Relaxed point defects in Ca2ZrO4 (Pbam)

Each is one defect in a periodic cell, named by the atoms that it adds and removes. Nearby atoms may have rearranged, and its site needn't be the most stable one. Unless it was free, the lattice is the bulk crystal's, which may come from another functional.

One interstitial H atom (Ca24HO48Zr12, charge -1), loosely relaxed in r2SCAN:
85
Lattice="5.7163 -9.8525 0 5.7163 9.8525 0 5.7163 0 9.8665" pbc="T T T"
Ca 8.18 -1.753 0.015
Ca 2.502 -1.695 0.037
O 10.108 -0.419 0.012
O 7.001 0.435 0.01
Ca 3.222 1.716 0.026
Ca 8.938 1.761 0.006
Ca 6.105 3.127 0.01
O 4.183 4.508 0.009
O 7.269 5.348 0.002
Ca 5.344 6.708 0.004
O 7.791 -6.842 1.643
Zr 8.58 -4.921 1.644
O 3.667 -2.993 1.645
O 9.362 -3.002 1.644
O 6.472 -1.908 1.643
Zr 5.449 -0.093 1.642
H 3.245 0.006 1.638
Zr 11.439 0.028 1.65
O 4.966 1.908 1.643
O 10.63 1.934 1.644
O 7.804 3.024 1.645
Zr 8.585 4.935 1.644
O 6.498 7.956 1.644
Ca 8.219 8.161 3.25
Ca 6.101 -6.707 3.292
O 9.899 -5.343 3.28
O 7.275 -4.487 3.29
Ca 5.341 -3.128 3.32
Ca 11.061 -3.142 3.283
Ca 8.178 -1.754 3.273
O 10.102 -0.422 3.279
O 7.003 0.434 3.28
O 12.683 0.491 3.319
Ca 3.224 1.718 3.261
Ca 8.939 1.761 3.283
Ca 6.104 3.128 3.278
O 9.894 4.507 3.29
O 7.268 5.347 3.286
O 4.516 -0.587 3.492
O 7.795 -6.832 4.919
Zr 8.59 -4.918 4.927
O 9.386 -3.003 4.932
O 12.238 -1.909 4.909
Zr 5.819 0.027 4.95
Zr 11.409 -0.001 4.929
O 4.943 1.919 4.928
O 10.631 1.93 4.936
O 7.786 2.999 4.939
Zr 8.581 4.924 4.929
O 9.375 6.825 4.944
O 6.577 -1.918 4.979
Ca 13.945 -1.76 6.545
O 12.784 0.441 6.517
Ca 8.982 -8.068 6.554
O 9.891 -5.361 6.573
O 7.27 -4.506 6.579
Ca 11.073 -3.139 6.57
Ca 8.228 -1.759 6.611
O 4.425 -0.424 6.59
O 10.145 -0.424 6.563
O 7.071 0.443 6.637
Ca 8.982 1.786 6.601
Ca 6.111 3.158 6.586
Ca 11.827 3.159 6.569
O 9.891 4.492 6.582
O 7.27 5.347 6.576
Ca 11.072 6.714 6.585
O 10.631 -7.923 8.22
Zr 8.581 -4.928 8.226
O 9.376 -3.028 8.21
O 6.522 -1.91 8.247
O 12.292 -1.917 8.176
Zr 5.693 -0.003 8.217
Zr 11.534 0.029 8.207
O 10.659 1.919 8.227
O 7.795 3.022 8.236
O 13.503 2.999 8.215
Zr 8.591 4.935 8.227
O 9.386 6.85 8.223
O 10.229 -0.586 9.661
Ca 11.055 -3.129 9.835
O 6.96 0.49 9.839
Ca 11.817 -6.706 9.864
O 9.894 -5.345 9.865
O 12.991 -4.486 9.864

One interstitial H atom (Ca64HO128Zr32, atomic moments summing to 0.6 μB), relaxed in r2SCAN:
225
Lattice="11.4325 -9.8525 0 11.4325 9.8525 0 0 -9.8525 13.1554" pbc="T T T"
Ca 11.816 -6.701 -0.001
O 9.885 -5.359 0.001
O 15.601 -5.358 0
O 7.266 -4.496 -0.001
O 12.981 -4.496 -0.001
Ca 5.337 -3.153 -0.001
Ca 11.052 -3.151 0.001
Ca 16.766 -3.149 0
Ca 8.195 -1.775 0
Ca 13.91 -1.773 0.001
Ca 19.621 -1.776 -0.001
O 4.409 -0.432 0
O 10.123 -0.431 0.002
O 15.835 -0.429 0.002
O 1.315 0.431 0.003
O 7.029 0.431 0
O 12.743 0.433 0.002
Ca 3.244 1.777 0
Ca 8.957 1.776 0
Ca 14.67 1.776 0
Ca 20.384 1.775 0
Ca 6.101 3.154 0
Ca 11.814 3.155 0.001
O 9.886 4.496 -0.001
O 15.602 4.494 0
O 7.267 5.361 0
O 12.984 5.361 -0.001
Zr 11.443 -9.856 1.645
O 10.65 -7.941 1.645
O 7.782 -6.843 1.644
O 13.499 -6.843 1.644
Zr 8.574 -4.926 1.644
Zr 14.291 -4.926 1.644
O 3.655 -3.01 1.645
O 9.368 -3.011 1.645
O 15.082 -3.01 1.645
O 0.801 -1.915 1.644
O 6.512 -1.917 1.644
O 12.226 -1.915 1.644
O 17.934 -1.913 1.644
H 20.303 -0.073 1.645
Zr 5.719 0 1.644
Zr 11.432 0.002 1.645
Zr 17.153 0.007 1.644
O 4.926 1.917 1.645
O 10.64 1.918 1.645
O 16.353 1.919 1.645
O 7.784 3.011 1.645
O 13.497 3.012 1.644
Zr 8.579 4.927 1.645
Zr 14.292 4.927 1.644
O 9.37 6.843 1.645
O 10.158 -10.326 3.326
O 12.747 -9.421 3.286
Ca 8.951 -8.077 3.289
Ca 14.676 -8.076 3.289
Ca 6.097 -6.705 3.292
Ca 11.815 -6.701 3.291
Ca 17.534 -6.698 3.289
O 4.17 -5.358 3.289
O 9.885 -5.359 3.288
O 15.601 -5.358 3.289
O 7.266 -4.496 3.289
O 12.981 -4.496 3.29
O 18.7 -4.491 3.289
Ca 5.338 -3.153 3.289
Ca 11.052 -3.151 3.288
Ca 16.766 -3.15 3.288
Ca 2.483 -1.778 3.292
Ca 8.195 -1.775 3.289
Ca 13.91 -1.773 3.288
Ca 19.62 -1.777 3.29
O 4.409 -0.432 3.289
O 10.123 -0.431 3.288
O 15.835 -0.429 3.288
O 7.029 0.431 3.289
O 12.743 0.433 3.287
O 18.438 0.448 3.311
Ca 8.957 1.776 3.289
Ca 14.671 1.776 3.289
Ca 11.814 3.155 3.289
O 9.886 4.496 3.29
O 12.984 5.361 3.289
Ca 11.052 6.713 3.294
O 12.24 -11.767 4.943
O 4.917 -7.935 4.938
O 10.642 -7.94 4.934
O 16.359 -7.935 4.933
O 7.783 -6.842 4.935
O 13.498 -6.844 4.935
Zr 2.861 -4.926 4.933
Zr 8.576 -4.927 4.934
Zr 14.292 -4.926 4.933
Zr 20.009 -4.925 4.933
O 3.656 -3.011 4.936
O 9.369 -3.01 4.933
O 15.084 -3.01 4.933
O 20.801 -3.01 4.939
O 6.512 -1.916 4.933
O 12.226 -1.915 4.931
O 17.94 -1.916 4.936
Zr 5.719 0.001 4.933
Zr 11.433 0.002 4.929
Zr 17.138 -0.002 4.939
O 10.64 1.917 4.932
O 7.784 3.01 4.933
O 13.497 3.012 4.933
Zr 11.454 -9.848 4.952
Ca 11.054 -13.002 6.581
Ca 8.194 -11.625 6.578
Ca 13.917 -11.63 6.584
O 10.13 -10.284 6.583
O 15.842 -10.283 6.577
O 7.026 -9.421 6.579
O 12.752 -9.42 6.588
Ca 8.957 -8.079 6.579
Ca 14.677 -8.074 6.579
Ca 6.099 -6.703 6.578
Ca 11.815 -6.698 6.582
Ca 17.534 -6.7 6.578
O 4.17 -5.358 6.579
O 9.887 -5.357 6.577
O 15.601 -5.36 6.577
O 21.319 -5.358 6.579
O 1.55 -4.494 6.578
O 7.267 -4.495 6.577
O 12.982 -4.494 6.578
O 18.698 -4.496 6.579
Ca 5.338 -3.153 6.578
Ca 11.052 -3.151 6.576
Ca 16.77 -3.152 6.578
Ca 8.194 -1.775 6.577
Ca 13.909 -1.776 6.576
O 10.123 -0.431 6.574
O 15.833 -0.431 6.585
O 7.029 0.432 6.577
O 12.742 0.432 6.573
Ca 8.957 1.777 6.576
Ca 14.671 1.776 6.579
Ca 11.814 3.153 6.576
O 9.369 -12.862 8.224
O 6.511 -11.768 8.223
O 12.228 -11.768 8.226
Zr 5.719 -9.852 8.223
Zr 11.432 -9.854 8.231
Zr 17.151 -9.852 8.222
O 4.925 -7.935 8.223
O 10.642 -7.937 8.224
O 16.358 -7.935 8.221
O 2.065 -6.842 8.222
O 7.784 -6.843 8.222
O 13.498 -6.842 8.223
O 19.216 -6.842 8.222
Zr 2.86 -4.927 8.222
Zr 8.576 -4.926 8.222
Zr 14.293 -4.927 8.222
Zr 20.009 -4.926 8.222
O 3.654 -3.011 8.224
O 9.369 -3.009 8.221
O 15.087 -3.011 8.22
O 6.511 -1.916 8.221
O 12.228 -1.916 8.218
Zr 11.432 -0.001 8.214
O 10.641 1.916 8.22
Ca 11.815 -16.55 9.863
O 9.887 -15.209 9.867
O 12.982 -14.347 9.866
Ca 11.052 -13.004 9.868
Ca 8.195 -11.628 9.867
Ca 13.909 -11.629 9.869
O 4.41 -10.284 9.868
O 10.123 -10.284 9.87
O 15.833 -10.284 9.86
O 7.029 -9.421 9.867
O 12.742 -9.42 9.872
O 18.458 -9.42 9.865
Ca 3.245 -8.074 9.865
Ca 8.957 -8.076 9.868
Ca 14.67 -8.076 9.865
Ca 20.39 -8.079 9.865
Ca 6.101 -6.7 9.867
Ca 11.814 -6.7 9.868
Ca 17.531 -6.702 9.866
O 4.169 -5.36 9.867
O 9.886 -5.358 9.866
O 15.602 -5.358 9.865
O 7.266 -4.495 9.865
O 12.983 -4.494 9.865
O 18.699 -4.495 9.867
Ca 5.337 -3.152 9.866
Ca 16.771 -3.153 9.866
Ca 11.054 -3.149 9.864
Ca 8.194 -1.772 9.866
Ca 13.917 -1.778 9.86
O 10.13 -0.431 9.862
O 12.752 0.432 9.856
O 10.642 -17.792 11.511
Zr 8.576 -14.779 11.51
Zr 14.292 -14.779 11.511
O 9.369 -12.863 11.512
O 15.084 -12.862 11.511
O 6.512 -11.768 11.511
O 12.226 -11.768 11.513
O 17.94 -11.768 11.509
Zr 5.719 -9.852 11.512
Zr 11.433 -9.851 11.516
Zr 17.138 -9.854 11.505
O 4.927 -7.935 11.511
O 10.64 -7.936 11.512
O 16.349 -7.935 11.506
O 2.065 -6.844 11.509
O 7.784 -6.842 11.511
O 13.497 -6.841 11.511
O 19.216 -6.842 11.509
Zr 8.577 -4.925 11.511
Zr 14.293 -4.926 11.511
O 9.368 -3.01 11.506
O 15.089 -3.011 11.509
O 12.24 -1.915 11.502
Zr 11.454 0.004 11.493
O 21.59 -10.325 13.119
O 18.438 -9.404 13.133
Ca 2.483 -11.631 13.153
Ca 17.529 -6.705 13.153
Ca 11.052 -3.14 13.151

One interstitial Na atom (Ca24NaO48Zr12, charge +1), loosely relaxed in r2SCAN:
85
Lattice="5.7163 -9.8525 0 5.7163 9.8525 0 5.7163 0 9.8665" pbc="T T T"
Ca 6.093 -6.703 0.005
O 4.173 -5.358 0.003
O 7.255 -4.469 0.004
Ca 5.34 -3.123 0.005
O 4.392 -0.437 0.024
O 1.32 0.462 0.023
O 7.79 -6.829 1.645
Zr 8.543 -4.897 1.643
O 3.641 -3.002 1.644
O 9.381 -3 1.644
O 6.527 -1.896 1.644
Na 2.858 0.033 1.64
Zr 5.812 0.041 1.645
Zr 11.335 -0.017 1.645
O 4.893 1.909 1.642
O 10.621 1.922 1.644
O 7.767 3.021 1.644
Zr 8.601 4.92 1.645
O 6.534 7.964 1.644
Ca 6.093 -6.703 3.284
O 9.854 -5.385 3.295
O 7.257 -4.47 3.285
Ca 11.033 -3.157 3.295
Ca 5.341 -3.124 3.283
Ca 8.192 -1.758 3.299
O 4.39 -0.438 3.263
O 10.117 -0.424 3.297
O 7.031 0.449 3.295
O 12.755 0.461 3.265
Ca 8.955 1.785 3.299
Ca 6.116 3.179 3.291
O 9.89 4.495 3.286
O 7.29 5.404 3.295
Ca 3.291 1.987 3.377
Ca 8.144 7.899 3.375
Zr 8.544 -4.883 4.948
O 9.364 -2.993 4.925
O 6.507 -1.906 4.929
O 12.207 -1.905 4.947
Zr 5.674 -0.011 4.931
Zr 11.472 0.035 4.935
O 4.941 1.931 4.948
O 10.641 1.932 4.93
O 7.781 3.02 4.926
Zr 8.601 4.911 4.946
O 7.765 -6.808 4.962
O 9.384 6.833 4.958
Ca 8.952 -8.081 6.597
O 9.881 -5.346 6.563
O 7.267 -4.476 6.591
Ca 11.055 -3.142 6.569
Ca 8.194 -1.749 6.561
Ca 13.911 -1.749 6.593
O 4.409 -0.416 6.581
O 10.125 -0.415 6.572
O 7.023 0.436 6.569
O 12.74 0.436 6.584
Ca 8.95 1.77 6.557
Ca 6.09 3.169 6.57
Ca 11.806 3.172 6.585
O 9.879 4.507 6.591
O 7.267 5.376 6.565
Ca 11.056 6.709 6.586
O 10.641 -7.922 8.226
Zr 8.603 -4.941 8.207
O 9.384 -3.018 8.196
O 6.49 -1.906 8.208
O 12.223 -1.903 8.225
Zr 5.757 0.034 8.218
Zr 11.388 -0.008 8.221
O 10.657 1.934 8.205
O 7.764 3.045 8.192
O 13.499 3.02 8.228
Zr 8.542 4.969 8.21
O 9.364 6.859 8.229
Ca 8.145 -1.953 9.78
Ca 9.005 1.991 9.776
Ca 13.909 -1.759 9.857
O 15.834 -0.423 9.857
O 12.747 0.448 9.858
Ca 14.672 1.785 9.857
Ca 11.835 3.181 9.862
O 9.856 4.466 9.86
O 13.008 5.405 9.86
Ca 11.033 6.695 9.86

One interstitial Na atom (Ca24NaO48Zr12, charge -1), loosely relaxed in r2SCAN:
85
Lattice="5.7163 -9.8525 0 5.7163 9.8525 0 5.7163 0 9.8665" pbc="T T T"
O 4.193 -5.343 0.016
O 7.272 -4.48 0.021
Ca 5.303 -3.125 0.023
Ca 8.156 -1.756 0.022
O 4.418 -0.42 0.049
O 7.267 5.326 -0.001
O 7.778 -6.862 1.644
Zr 8.582 -4.905 1.644
O 3.586 -2.996 1.645
O 9.457 -2.985 1.644
O 6.451 -1.927 1.644
Zr 10.569 -0.386 1.645
Zr 5.826 0.053 1.644
Na 1.5 0.846 1.644
O 10.713 1.656 1.644
O 4.958 1.961 1.644
O 7.832 2.997 1.644
Zr 8.573 4.931 1.645
O 6.393 7.997 1.644
O 4.416 -0.418 3.24
Ca 6.088 -6.707 3.331
O 9.872 -5.389 3.296
O 7.273 -4.481 3.267
Ca 5.304 -3.128 3.266
Ca 8.156 -1.756 3.265
Ca 8.936 1.699 3.31
Ca 6.157 3.128 3.296
O 9.909 4.509 3.273
O 7.266 5.327 3.289
Ca 8.167 8.139 3.317
Ca 11.08 -3.199 3.352
O 6.949 0.56 3.367
Ca 3.362 1.902 3.38
O 10.054 -0.505 3.625
O 12.997 0.465 3.695
Zr 8.561 -4.898 4.949
O 9.371 -3.023 4.941
O 6.487 -1.936 4.906
Zr 5.66 -0.026 4.903
O 7.81 3.027 4.939
Zr 8.592 4.933 4.936
O 9.354 6.859 4.917
O 7.772 -6.797 4.968
O 12.232 -1.942 4.981
Zr 11.534 0.034 5.003
O 10.661 1.944 4.953
O 4.933 1.952 4.974
Ca 8.203 -1.748 6.54
O 4.393 -0.423 6.518
O 7.042 0.416 6.458
Ca 8.951 -8.116 6.591
O 9.895 -5.321 6.584
O 7.269 -4.477 6.59
Ca 11.047 -3.128 6.596
Ca 13.919 -1.747 6.615
O 10.108 -0.423 6.638
Ca 8.949 1.736 6.564
Ca 6.098 3.178 6.555
Ca 11.814 3.18 6.6
O 9.894 4.532 6.57
O 7.268 5.377 6.564
Ca 11.047 6.724 6.558
O 12.759 0.415 6.696
O 10.663 -7.909 8.203
Zr 8.592 -4.919 8.219
O 9.353 -2.994 8.237
O 6.517 -1.943 8.174
O 12.203 -1.935 8.248
Zr 5.82 0.034 8.153
O 10.649 1.953 8.18
O 13.527 3.027 8.216
O 7.771 3.057 8.187
Zr 8.56 4.956 8.205
O 9.371 6.83 8.214
Zr 11.377 -0.025 8.252
O 15.771 -0.504 9.531
O 7.286 0.465 9.459
Ca 11.804 -6.705 9.824
Ca 8.168 -1.714 9.838
O 12.664 0.562 9.788
Ca 14.654 1.699 9.845
Ca 9.079 1.905 9.775
Ca 11.081 6.654 9.803
Ca 11.874 3.128 9.859
O 9.872 4.463 9.858

One interstitial Na atom (Ca24NaO48Zr12, atomic moments summing to 0.6 μB), loosely relaxed in r2SCAN:
85
Lattice="5.7163 -9.8525 0 5.7163 9.8525 0 5.7163 0 9.8665" pbc="T T T"
O 4.194 -5.354 0.015
O 7.282 -4.465 0.021
Ca 5.304 -3.134 0.018
O 4.404 -0.412 0.033
O 6.997 0.487 0
Ca 6.153 3.141 0.005
O 7.265 5.329 0.009
O 7.77 -6.843 1.645
Zr 8.584 -4.906 1.646
O 3.6 -2.99 1.644
O 9.464 -2.955 1.644
O 6.472 -1.916 1.643
Zr 10.617 -0.421 1.644
Zr 5.726 0.031 1.645
Na 1.5 0.879 1.648
O 10.704 1.626 1.645
O 4.939 1.962 1.644
O 7.844 2.994 1.644
Zr 8.581 4.938 1.641
O 6.417 8.038 1.644
Ca 6.088 -6.701 3.339
O 9.878 -5.379 3.29
O 7.28 -4.464 3.267
Ca 5.304 -3.134 3.27
Ca 8.136 -1.802 3.297
O 4.402 -0.411 3.254
O 6.998 0.486 3.286
Ca 8.947 1.747 3.336
Ca 6.154 3.139 3.283
O 9.907 4.5 3.273
O 7.268 5.328 3.279
Ca 8.169 8.137 3.32
Ca 11.081 -3.217 3.362
Ca 3.355 1.902 3.385
O 10.011 -0.487 3.586
O 12.967 0.459 3.683
O 9.371 -3.018 4.946
O 6.491 -1.93 4.912
Zr 5.692 -0.012 4.896
O 7.806 3.021 4.936
Zr 8.588 4.935 4.936
O 9.353 6.855 4.913
O 7.775 -6.796 4.963
Zr 8.564 -4.896 4.951
O 12.216 -1.94 4.971
Zr 11.519 0.03 5.006
O 10.656 1.937 4.957
O 4.956 1.95 4.955
O 4.409 -0.423 6.498
O 7.043 0.421 6.468
Ca 8.957 -8.11 6.579
O 9.887 -5.325 6.584
O 7.272 -4.481 6.593
Ca 11.048 -3.128 6.603
Ca 8.208 -1.748 6.556
Ca 13.924 -1.748 6.598
Ca 8.955 1.742 6.576
Ca 6.098 3.182 6.555
Ca 11.815 3.181 6.6
O 9.89 4.527 6.57
O 7.268 5.374 6.562
Ca 11.049 6.722 6.551
O 10.122 -0.422 6.658
O 12.762 0.421 6.686
O 10.658 -7.916 8.198
Zr 8.588 -4.917 8.224
O 9.353 -2.998 8.241
O 6.501 -1.94 8.183
O 12.207 -1.928 8.242
Zr 5.806 0.03 8.153
O 10.672 1.951 8.2
O 13.523 3.021 8.219
O 7.774 3.057 8.191
Zr 8.564 4.957 8.198
O 9.371 6.835 8.208
Zr 11.407 -0.01 8.255
O 7.253 0.459 9.477
O 15.728 -0.486 9.569
Ca 11.805 -6.701 9.816
Ca 8.169 -1.716 9.835
Ca 14.665 1.747 9.819
Ca 9.07 1.903 9.77
Ca 11.08 6.637 9.792
Ca 13.853 -1.802 9.857
O 9.874 4.475 9.864

One interstitial Li atom (Ca24LiO48Zr12, charge -1), loosely relaxed in r2SCAN:
85
Lattice="5.7163 -9.8525 0 5.7163 9.8525 0 5.7163 0 9.8665" pbc="T T T"
Ca 6.12 -6.719 0.011
O 4.167 -5.327 0.012
O 7.251 -4.515 0.015
Ca 8.195 -1.657 0.017
O 1.301 0.438 0.005
Ca 3.27 1.726 0.03
Ca 8.958 1.746 0.037
O 7.834 -6.842 1.645
Zr 8.584 -4.916 1.645
O 9.321 -2.98 1.644
O 3.652 -2.938 1.644
O 6.369 -1.769 1.643
Li 4.427 -1.283 1.64
Zr 11.303 -0.031 1.642
Zr 6.311 0.3 1.649
O 10.69 1.945 1.644
O 5.048 1.969 1.645
O 7.738 3.059 1.644
Zr 8.569 4.946 1.644
O 6.479 7.931 1.644
Ca 6.12 -6.718 3.278
O 9.891 -5.31 3.293
O 7.25 -4.514 3.273
Ca 5.36 -3.183 3.336
Ca 11.003 -3.099 3.298
Ca 8.198 -1.657 3.272
O 4.38 -0.431 3.293
O 12.733 0.438 3.285
Ca 3.271 1.727 3.258
Ca 8.959 1.748 3.252
Ca 6.087 3.224 3.34
O 9.882 4.526 3.277
O 7.274 5.416 3.292
Ca 8.111 8.068 3.346
O 10.19 -0.525 3.386
O 7.075 0.538 3.59
O 7.788 -6.845 4.927
Zr 8.561 -4.921 4.93
O 9.335 -3.006 4.927
O 6.473 -1.934 4.933
Zr 5.608 -0.032 4.933
Zr 11.467 0.04 4.939
O 10.64 1.945 4.921
O 7.773 3.06 4.942
Zr 8.573 4.945 4.944
O 9.364 6.863 4.95
O 12.224 -1.919 4.968
O 4.877 1.927 4.951
Ca 8.171 -1.746 6.536
O 10.085 -0.414 6.531
Ca 8.927 1.764 6.544
Ca 8.927 -8.088 6.61
O 9.882 -5.339 6.572
O 7.256 -4.492 6.568
Ca 11.035 -3.145 6.555
Ca 13.887 -1.747 6.619
O 4.37 -0.416 6.625
O 7.011 0.437 6.58
O 12.729 0.435 6.576
Ca 6.088 3.142 6.583
Ca 11.804 3.142 6.572
O 9.883 4.514 6.582
O 7.255 5.362 6.587
Ca 11.035 6.708 6.599
O 10.64 -7.908 8.234
Zr 8.574 -4.909 8.212
O 9.364 -2.991 8.204
O 6.507 -1.92 8.186
O 12.188 -1.931 8.222
Zr 5.752 0.038 8.219
Zr 11.323 -0.029 8.222
O 10.592 1.929 8.203
O 7.788 3.007 8.228
O 13.49 3.059 8.213
Zr 8.56 4.931 8.222
O 9.335 6.846 8.228
O 12.783 0.542 9.572
Ca 11.076 -3.185 9.817
Ca 8.108 -1.786 9.808
O 15.9 -0.522 9.767
Ca 11.803 3.221 9.815
O 10.088 -0.434 9.854
O 9.889 4.543 9.862
O 12.99 5.415 9.862
Ca 11.004 6.753 9.857

One interstitial Li atom (Ca24LiO48Zr12, atomic moments summing to 0.5 μB), loosely relaxed in r2SCAN:
85
Lattice="5.7163 -9.8525 0 5.7163 9.8525 0 5.7163 0 9.8665" pbc="T T T"
Ca 2.448 -1.713 0.007
O 1.297 0.44 0.023
Li 7.004 -8.477 1.629
O 7.78 -6.867 1.627
Zr 8.585 -4.912 1.627
O 3.616 -2.977 1.628
O 9.402 -3.011 1.626
O 6.482 -1.901 1.627
Zr 10.945 -0.268 1.625
Zr 5.738 0.034 1.622
O 10.769 1.815 1.628
O 4.933 1.947 1.628
O 7.838 3.007 1.628
Zr 8.57 4.951 1.628
O 6.412 7.897 1.627
O 12.733 0.441 3.234
Ca 8.166 8.141 3.248
Ca 6.073 -6.625 3.326
O 9.879 -5.379 3.274
O 7.272 -4.487 3.264
Ca 11.061 -3.201 3.321
Ca 5.319 -3.116 3.264
Ca 8.182 -1.76 3.263
O 4.407 -0.398 3.274
O 6.998 0.479 3.284
Ca 8.965 1.73 3.271
Ca 3.314 1.82 3.334
Ca 6.142 3.143 3.267
O 9.898 4.538 3.259
O 7.261 5.339 3.273
O 10.07 -0.492 3.51
O 7.79 -6.835 4.929
Zr 8.58 -4.916 4.932
O 9.375 -3.026 4.929
O 6.516 -1.909 4.908
O 12.261 -1.898 4.927
Zr 5.717 0.004 4.924
Zr 11.523 0.05 4.915
O 4.949 1.945 4.933
O 10.675 1.954 4.917
O 7.816 3.025 4.903
Zr 8.587 4.95 4.915
O 9.365 6.868 4.907
Ca 8.227 -1.738 6.545
O 4.438 -0.407 6.549
O 7.069 0.447 6.527
Ca 8.986 1.784 6.532
Ca 6.121 3.169 6.538
Ca 8.987 -8.068 6.589
O 9.895 -5.341 6.569
O 7.267 -4.49 6.567
Ca 11.065 -3.116 6.569
Ca 13.942 -1.738 6.576
O 10.155 -0.406 6.573
O 12.784 0.448 6.595
Ca 11.837 3.172 6.583
O 9.894 4.511 6.551
O 7.267 5.362 6.555
Ca 11.064 6.736 6.552
O 10.676 -7.899 8.205
Zr 8.587 -4.902 8.204
O 9.365 -2.985 8.213
O 6.545 -1.898 8.193
O 12.232 -1.908 8.212
Zr 5.807 0.049 8.203
Zr 11.432 0.005 8.2
O 10.665 1.946 8.187
O 7.79 3.017 8.193
O 13.533 3.025 8.217
Zr 8.58 4.936 8.191
O 9.375 6.826 8.192
O 15.784 -0.491 9.608
Ca 11.789 -6.625 9.796
O 10.118 -0.399 9.845
O 12.717 0.483 9.835
Ca 9.03 1.819 9.787
O 9.881 4.472 9.847
O 12.979 5.338 9.849
Ca 11.062 6.649 9.799
O 9.897 -5.314 9.862
O 12.987 -4.485 9.857
Ca 11.034 -3.113 9.857
Ca 13.898 -1.76 9.858
Ca 14.683 1.731 9.85
Ca 11.859 3.14 9.854
